Relaxed structures from a DFT study of the reaction O-H* + MoO2Cl2 → O-MoO2Cl* + HCl (first ligand exchange) on hydroxylated monoclinic ZrO2(-111), with 4.5 bridging OH per nm²

They can include metastable forms and reference structures, such as a clean host or a free molecule. Learned potentials proposed many of the starting structures, and made any amorphous part.

A slab (ClH11MoO80Zr36), relaxed in r2SCAN+rVV10 with the first 45 atoms held:
129
Lattice="11.9703 0 0 -4.9808 11.1149 0 0 0 25" pbc="T T F"
H 0.136 2.003 6.001
H 6.455 5.707 6.001
H 0.808 9.414 6
H 7.439 2.71 6.131
H 1.79 6.416 6.131
H -3.862 10.115 6.135
O -0.314 2.757 6.399
O 6.005 6.461 6.4
O 0.357 10.167 6.4
O 7.946 3.331 6.665
O 2.297 7.037 6.664
O -3.355 10.739 6.665
O 10.665 0.424 7.316
O 5.014 4.129 7.315
O -0.636 7.834 7.316
O 4.15 0.677 7.63
O 8.146 0.699 7.563
Zr 9.684 2.355 7.648
O -1.501 4.382 7.631
O 2.496 4.404 7.561
Zr 4.033 6.059 7.648
O -3.154 8.109 7.562
O 4.819 8.087 7.63
Zr -1.617 9.764 7.648
Zr 3.741 2.632 8.046
Zr -1.91 6.337 8.046
Zr 4.411 10.042 8.046
Zr 6.226 0.108 8.101
Zr 0.575 3.813 8.1
Zr 6.894 7.518 8.101
O 1.75 2.014 8.175
O 8.07 5.719 8.178
O 2.42 9.424 8.178
Zr 0.501 0.4 8.405
Zr 6.821 4.106 8.405
Zr 1.17 7.811 8.405
O 5.89 2.14 8.743
O 0.24 5.845 8.743
O 6.559 9.55 8.743
O -0.659 2.231 9.026
O 5.661 5.936 9.027
O 0.01 9.641 9.027
O 8.57 3.07 9.241
O 2.919 6.775 9.241
O -2.731 10.48 9.24
O 3.789 2.991 9.993
O -1.85 6.722 9.988
O 4.464 10.419 9.981
O 6.673 0.198 10.314
O 1.036 3.887 10.327
O 7.356 7.6 10.314
O 0.251 0.316 10.543
O 6.562 4.02 10.543
O 0.907 7.724 10.544
Zr 5.559 2.034 10.845
Zr 6.227 9.438 10.837
Zr -0.093 5.738 10.862
O -1.401 4.17 11.021
O 4.92 7.876 11.032
O 4.246 0.461 11.065
Zr -0.279 2.333 11.172
Zr 6.038 6.041 11.169
Zr 0.397 9.742 11.169
Zr 8.62 3.56 11.256
Zr 2.967 7.255 11.253
Zr -2.679 10.955 11.281
O 9.736 1.737 11.397
O 4.083 5.425 11.395
O -1.557 9.139 11.442
Zr 8.425 0.169 11.572
Zr 2.773 3.86 11.592
Zr -2.864 7.557 11.582
O 1.783 1.843 11.922
O 8.104 5.583 11.887
O 2.46 9.285 11.86
O 7.299 1.998 12.108
O 1.654 5.698 12.105
O -4.008 9.401 12.1
O 4.554 2.908 12.444
O 5.234 10.362 12.413
O -1.11 6.598 12.454
O -0.232 2.795 13.197
O 6.074 6.462 13.188
O 0.457 10.203 13.201
O 8.98 3.647 13.388
O 3.336 7.359 13.385
O -2.365 11.018 13.521
O 8.098 0.042 13.665
O 2.429 3.75 13.685
O -3.173 7.471 13.694
Zr 7.82 5.479 14.027
Zr 2.212 9.167 14.011
Zr 1.503 1.776 14.064
O 0.911 7.581 14.223
Zr 7.8 2.09 14.32
O 6.596 3.879 14.323
Zr 2.081 5.781 14.325
Zr -3.636 9.433 14.31
Zr 4.586 3.287 14.383
Zr -1.058 6.963 14.436
Zr 5.233 10.654 14.364
O 0.275 0.144 14.5
O 6.382 8.833 14.567
O 5.849 1.504 14.811
O 9.83 1.511 14.782
Zr -1.357 3.559 14.782
O 0.143 5.184 14.752
O 4.169 5.223 14.788
Zr 4.942 7.243 14.774
Zr -0.541 11.067 14.782
O -1.547 9.003 15.023
O 3.325 1.768 15.08
O -2.351 5.461 15.088
O 3.972 9.182 15.142
O 6.716 6.338 15.748
O 1.159 9.972 15.693
O 0.366 2.628 15.762
O 8.695 3.137 16.033
O 2.953 6.844 16.005
H 7.22 6.965 16.283
H 0.188 1.939 16.411
H 8.252 3.886 16.449
H 2.479 7.561 16.441
O -3.64 9.261 16.504
H 1.576 10.343 16.475
O -1.185 10.828 16.868
Cl -0.723 7.263 17.226
Mo -1.983 9.28 17.178
O -2.211 9.238 18.849

A slab (ClH11MoO80Zr36), relaxed in r2SCAN+rVV10 with the first 45 atoms held:
129
Lattice="11.9703 0 0 -4.9808 11.1149 0 0 0 25" pbc="T T F"
H 0.136 2.003 6.001
H 6.455 5.707 6.001
H 0.808 9.414 6
H 7.439 2.71 6.131
H 1.79 6.416 6.131
H -3.862 10.115 6.135
O -0.314 2.757 6.399
O 6.005 6.461 6.4
O 0.357 10.167 6.4
O 7.946 3.331 6.665
O 2.297 7.037 6.664
O -3.355 10.739 6.665
O 10.665 0.424 7.316
O 5.014 4.129 7.315
O -0.636 7.834 7.316
O 4.15 0.677 7.63
O 8.146 0.699 7.563
Zr 9.684 2.355 7.648
O -1.501 4.382 7.631
O 2.496 4.404 7.561
Zr 4.033 6.059 7.648
O -3.154 8.109 7.562
O 4.819 8.087 7.63
Zr -1.617 9.764 7.648
Zr 3.741 2.632 8.046
Zr -1.91 6.337 8.046
Zr 4.411 10.042 8.046
Zr 6.226 0.108 8.101
Zr 0.575 3.813 8.1
Zr 6.894 7.518 8.101
O 1.75 2.014 8.175
O 8.07 5.719 8.178
O 2.42 9.424 8.178
Zr 0.501 0.4 8.405
Zr 6.821 4.106 8.405
Zr 1.17 7.811 8.405
O 5.89 2.14 8.743
O 0.24 5.845 8.743
O 6.559 9.55 8.743
O -0.659 2.231 9.026
O 5.661 5.936 9.027
O 0.01 9.641 9.027
O 8.57 3.07 9.241
O 2.919 6.775 9.241
O -2.731 10.48 9.24
O 3.794 3.006 9.983
O -1.86 6.7 9.993
O 4.472 10.425 9.991
O 6.689 0.192 10.318
O 1.023 3.903 10.313
O 7.354 7.597 10.327
O 0.238 0.313 10.546
O 6.571 4.02 10.544
O 0.91 7.723 10.544
Zr 5.554 2.026 10.834
Zr -0.091 5.74 10.846
Zr 6.224 9.445 10.87
O 4.249 0.467 11.033
O -1.407 4.168 11.05
O 4.918 7.874 11.026
Zr -0.275 2.333 11.166
Zr 6.04 6.041 11.171
Zr 0.39 9.746 11.168
Zr 8.624 3.557 11.277
Zr 2.969 7.262 11.257
Zr -2.683 10.957 11.254
O 9.741 1.734 11.447
O 4.084 5.441 11.394
O -1.566 9.128 11.395
Zr 8.45 0.136 11.589
Zr 2.775 3.875 11.573
Zr -2.879 7.563 11.594
O 1.791 1.873 11.857
O 8.096 5.562 11.912
O 2.454 9.283 11.885
O 7.292 1.989 12.106
O 1.647 5.702 12.109
O -3.995 9.4 12.111
O 4.575 2.962 12.415
O -1.102 6.603 12.45
O 5.213 10.298 12.466
O -0.207 2.818 13.193
O 6.083 6.487 13.203
O 0.42 10.163 13.184
O 3.327 7.346 13.391
O -2.317 11.062 13.385
O 8.914 3.651 13.49
O 8.123 0.043 13.696
O 2.452 3.747 13.664
O -3.222 7.447 13.695
Zr 1.544 1.756 14.005
Zr 2.17 9.182 14.027
Zr 7.822 5.484 14.068
O 0.239 0.173 14.233
Zr 7.645 2.027 14.253
Zr 2.146 5.793 14.324
O 0.94 7.583 14.324
Zr -3.57 9.486 14.33
Zr 4.558 3.244 14.369
Zr -1.067 6.986 14.39
Zr 5.264 10.657 14.478
O 5.702 1.424 14.552
O 6.602 3.84 14.561
Zr -1.215 3.656 14.777
O 0.199 5.212 14.822
O 4.178 5.214 14.793
Zr 4.959 7.256 14.789
O -1.481 8.923 14.789
O 6.465 8.888 14.765
Zr -0.707 10.942 14.773
O 9.729 1.668 14.889
O 3.3 1.772 15.142
O -2.327 5.46 15.111
O 3.968 9.148 15.095
O 0.503 2.568 15.672
O 1.071 10.056 15.743
O 6.684 6.332 15.771
O 3.034 6.834 16.04
O -2.691 10.546 16.007
H 1.595 10.721 16.213
H 1.816 0.153 16.434
O 7.739 1.504 16.432
H 6.496 5.626 16.398
H 2.592 7.587 16.45
H 0.893 2.907 16.48
O 10.336 0.106 16.735
O 10.145 3.186 16.844
Mo 9.417 1.573 17.006
Cl 9.117 1.493 19.267
